Relaxed crystal structures

In3Ga5O12 (Ia-3d), relaxed in r2SCAN:
{"group": "Ia-3d", "cell": {"a": 12.109}, "sites": [["In", "24c", 0.125, 0, 0.25], ["Ga", "16a", 0, 0, 0], ["Ga", "24d", 0.375, 0, 0.25], ["O", "96h", 0.0251, 0.0562, 0.6514]]}
